Relaxed crystal structures

Ba2LaTaO6 (P21/c), relaxed in HSE06:
{"group": "P2_1/n", "cell": {"a": 6.136, "b": 6.095, "c": 8.606, "beta": 90.58}, "sites": [["Ba", "4e", 0.9933, 0.0121, 0.2517], ["La", "2c", 0, 0.5, 0], ["Ta", "2b", 0.5, 0, 0], ["O", "4e", 0.0705, 0.4916, 0.2737], ["O", "4e", 0.7103, 0.2454, 0.0391], ["O", "4e", 0.2598, 0.2153, 0.9621]]}

NaLa2TaO6 (P21/c), relaxed in HSE06:
{"group": "P2_1/n", "cell": {"a": 5.683, "b": 5.972, "c": 8.203, "beta": 89.08}, "sites": [["La", "4e", 0.9819, 0.0585, 0.2444], ["Na", "2c", 0, 0.5, 0], ["Ta", "2b", 0.5, 0, 0], ["O", "4e", 0.1212, 0.443, 0.2749], ["O", "4e", 0.6684, 0.2747, 0.0744], ["O", "4e", 0.216, 0.1756, 0.9482]]}

La2TaO5(OH) (P21), relaxed in HSE06:
{"group": "P2_1", "cell": {"a": 5.823, "b": 6.237, "c": 7.692, "beta": 83.78}, "sites": [["La", "2a", 0.7006, 0.05, -0.0047], ["La", "2a", 0.7815, 0.894, 0.4976], ["Ta", "2a", 0.258, -0.0325, 0.7396], ["O", "2a", 0.8907, 0.4184, 0.9924], ["O", "2a", 0.6045, 0.5285, 0.4868], ["O", "2a", 0.3813, 0.2319, 0.836], ["O", "2a", 0.1142, 0.6863, 0.7053], ["O", "2a", 0.968, 0.1112, 0.6927], ["O", "2a", 0.5352, 0.8166, 0.803], ["H", "2a", 0.8624, 0.5115, 0.8966]]}

La2TaO5(OH) (P21/c), relaxed in HSE06:
{"group": "P2_1/c", "cell": {"a": 7.087, "b": 6.801, "c": 11.994, "beta": 121.81}, "sites": [["La", "4e", 0.0366, 0.2342, 0.4176], ["La", "4e", 0.4194, 0.0801, 0.2881], ["Ta", "4e", 0.2925, 0.6527, 0.4276], ["O", "4e", 0.0047, 0.0806, 0.211], ["O", "4e", 0.2141, 0.1148, 0.6442], ["O", "4e", 0.2259, 0.5503, 0.5596], ["O", "4e", 0.2739, 0.5863, 0.9723], ["O", "4e", 0.3518, 0.7346, 0.2909], ["O", "4e", 0.3777, 0.1492, 0.9265], ["H", "4e", 0.1395, 0.1217, 0.692]]}

Rb3La2Ta3O12 (Ia-3d), relaxed in HSE06:
{"group": "Ia-3d", "cell": {"a": 14.429}, "sites": [["Rb", "24c", 0.125, 0, 0.25], ["La", "16a", 0, 0, 0], ["Ta", "24d", 0.375, 0, 0.25], ["O", "96h", -0.047, 0.0407, 0.1563]]}

Rb11La8Ta12O47(OH) (P1), relaxed in HSE06:
{"group": "P1", "cell": {"a": 12.446, "b": 12.394, "c": 12.59, "alpha": 109.26, "beta": 109.64, "gamma": 109.12}, "sites": [["Rb", "1a", 0.25, 0.375, 0.125], ["Rb", "1a", 0.1267, 0.2531, 0.3692], ["Rb", "1a", 0.7408, 0.1334, 0.3665], ["Rb", "1a", 0.1215, 0.382, 0.7432], ["Rb", "1a", 0.3728, 0.7686, 0.1255], ["Rb", "1a", 0.7363, 0.6242, 0.8655], ["Rb", "1a", 0.6185, 0.8762, 0.7354], ["Rb", "1a", 0.8655, 0.7518, 0.6154], ["Rb", "1a", 0.2497, 0.8773, 0.614], ["Rb", "1a", 0.8714, 0.6281, 0.2427], ["Rb", "1a", 0.6299, 0.2558, 0.8662], ["La", "1a", -0.012, -0.0017, -0.0021], ["La", "1a", 0.5003, 0.0078, -0.0046], ["La", "1a", 0.0035, 0.5101, -0.0021], ["La", "1a", -0.0068, 0.003, 0.4901], ["La", "1a", 0.4953, 0.5063, -0.0019], ["La", "1a", 0.4967, 0.0095, 0.4919], ["La", "1a", -0.0027, 0.5047, 0.4916], ["La", "1a", 0.4955, 0.4972, 0.4905], ["Ta", "1a", 0.2512, 0.1253, 0.8608], ["Ta", "1a", 0.1249, 0.8837, 0.2454], ["Ta", "1a", 0.875, 0.2568, 0.1208], ["Ta", "1a", 0.7433, 0.8786, 0.1207], ["Ta", "1a", 0.8754, 0.1314, 0.7466], ["Ta", "1a", 0.1163, 0.7549, 0.8627], ["Ta", "1a", 0.2489, 0.6295, 0.368], ["Ta", "1a", 0.6178, 0.376, 0.2434], ["Ta", "1a", 0.3712, 0.2552, 0.6269], ["Ta", "1a", 0.7563, 0.387, 0.6263], ["Ta", "1a", 0.3737, 0.631, 0.7436], ["Ta", "1a", 0.6189, 0.7542, 0.3675], ["O", "1a", 0.2087, 0.0913, -0.0128], ["O", "1a", 0.1011, 0.9993, 0.1893], ["O", "1a", 0.9935, 0.2016, 0.1043], ["O", "1a", 0.7949, 0.8935, 0.0013], ["O", "1a", 0.8984, 0.0164, 0.8048], ["O", "1a", -0.0052, 0.8042, 0.8787], ["O", "1a", 0.6252, 0.2155, 0.515], ["O", "1a", 0.2019, 0.5142, 0.6105], ["O", "1a", 0.4992, 0.6222, 0.1965], ["O", "1a", 0.3834, 0.8006, 0.4859], ["O", "1a", 0.7903, 0.4931, 0.3758], ["O", "1a", 0.4886, 0.3864, 0.7987], ["O", "1a", 0.889, 0.4002, 0.5861], ["O", "1a", 0.3897, 0.5924, 0.8767], ["O", "1a", 0.5854, 0.8922, 0.3849], ["O", "1a", 0.1135, 0.6146, 0.4042], ["O", "1a", 0.6022, 0.4162, 0.1112], ["O", "1a", 0.4097, 0.1197, 0.6068], ["O", "1a", 0.2928, 0.2958, 0.9064], ["O", "1a", 0.2946, 0.9146, 0.2992], ["O", "1a", 0.9119, 0.3085, 0.2905], ["O", "1a", 0.6925, 0.707, 0.085], ["O", "1a", 0.7026, 0.091, 0.692], ["O", "1a", 0.0782, 0.7, 0.6926], ["O", "1a", 0.2819, 0.9031, 0.9743], ["O", "1a", 0.8772, 0.9981, 0.2898], ["O", "1a", 0.992, 0.3037, 0.8786], ["O", "1a", 0.7038, 0.1222, 0.0032], ["O", "1a", 0.1165, 0.0087, 0.6945], ["O", "1a", 0.007, 0.7118, 0.1125], ["O", "1a", 0.3907, 0.3161, 0.5163], ["O", "1a", 0.2994, 0.5082, 0.3841], ["O", "1a", 0.5013, 0.3981, 0.2965], ["O", "1a", 0.6027, 0.7005, 0.4848], ["O", "1a", 0.6983, 0.503, 0.6064], ["O", "1a", 0.4922, 0.6158, 0.6904], ["O", "1a", 0.1978, 0.2006, 0.5867], ["O", "1a", 0.1977, 0.5914, 0.1975], ["O", "1a", 0.5838, 0.204, 0.1855], ["O", "1a", 0.7912, 0.8061, 0.4046], ["O", "1a", 0.8093, 0.4266, 0.7974], ["O", "1a", 0.4109, 0.8042, 0.7989], ["O", "1a", 0.1136, 0.6277, 0.9098], ["O", "1a", 0.6077, 0.9155, 0.1038], ["O", "1a", 0.9129, 0.1141, 0.6133], ["O", "1a", 0.8914, 0.3919, 0.0833], ["O", "1a", 0.3885, 0.0975, 0.873], ["O", "1a", 0.0846, 0.898, 0.3771], ["H", "1a", 0.2435, 0.0349, 0.0072]]}

Rb2La2Ta2O9 (P4/mmm), relaxed in r2SCAN:
{"group": "P4/mmm", "cell": {"a": 5.926, "c": 7.775}, "sites": [["Rb", "2e", 0, 0.5, 0.5], ["La", "2f", 0, 0.5, 0], ["Ta", "2g", 0, 0, 0.2509], ["O", "1b", 0, 0, 0.5], ["O", "8r", 0.2213, 0.2213, 0.1846]]}

Ca2LaTaO6 (Pc), relaxed in HSE06:
{"group": "Pn", "cell": {"a": 5.655, "b": 5.898, "c": 8.176, "beta": 89.88}, "sites": [["Ca", "2a", 0.987, 0.8026, 0.25], ["La", "2a", 0.0171, 0.6964, 0.7601], ["Ca", "2a", 0.0035, 0.2468, 0.0048], ["Ta", "2a", 0.5032, 0.7526, 0.0068], ["O", "2a", 0.1168, 0.1939, 0.2772], ["O", "2a", 0.8869, 0.2998, 0.7333], ["O", "2a", 0.6779, 0.0307, 0.0757], ["O", "2a", 0.3295, 0.4725, 0.9359], ["O", "2a", 0.2178, 0.9308, 0.9519], ["O", "2a", 0.7884, 0.5714, 0.0568]]}

Li2La3AlTa2O12 (I41/acd), relaxed in HSE06:
{"group": "I4_1/acd", "origin": 2, "cell": {"a": 12.768, "c": 12.686}, "sites": [["La", "8b", 0, 0.25, 0.125], ["La", "16e", 0.1255, 0, 0.25], ["Ta", "16c", 0, 0, 0], ["Al", "8a", 0, 0.25, 0.375], ["Li", "16e", 0.3738, 0, 0.25], ["O", "32g", -0.0239, 0.0562, 0.143], ["O", "32g", 0.1437, -0.0231, 0.0483], ["O", "32g", 0.0439, 0.15, -0.0397]]}

Li2CaLa2Ta2SiO12 (I41/acd), relaxed in r2SCAN:
{"group": "I4_1/acd", "origin": 2, "cell": {"a": 12.704, "c": 12.454}, "sites": [["Ca", "8b", 0, 0.25, 0.125], ["La", "16e", 0.1219, 0, 0.25], ["Ta", "16c", 0, 0, 0], ["Si", "8a", 0, 0.25, 0.375], ["Li", "16e", 0.3728, 0, 0.25], ["O", "32g", -0.025, 0.0579, 0.1432], ["O", "32g", 0.1441, -0.0217, 0.0483], ["O", "32g", 0.0403, 0.1546, -0.0462]]}

LiLa2TaO6 (P21/c), relaxed in HSE06:
{"group": "P2_1/n", "cell": {"a": 5.612, "b": 5.8, "c": 7.956, "beta": 89.6}, "sites": [["La", "4e", 0.9884, 0.0533, 0.2479], ["Li", "2c", 0, 0.5, 0], ["Ta", "2b", 0.5, 0, 0], ["O", "4e", 0.0977, 0.4655, 0.2614], ["O", "4e", 0.6844, 0.2833, 0.0548], ["O", "4e", 0.2138, 0.1873, 0.9526]]}
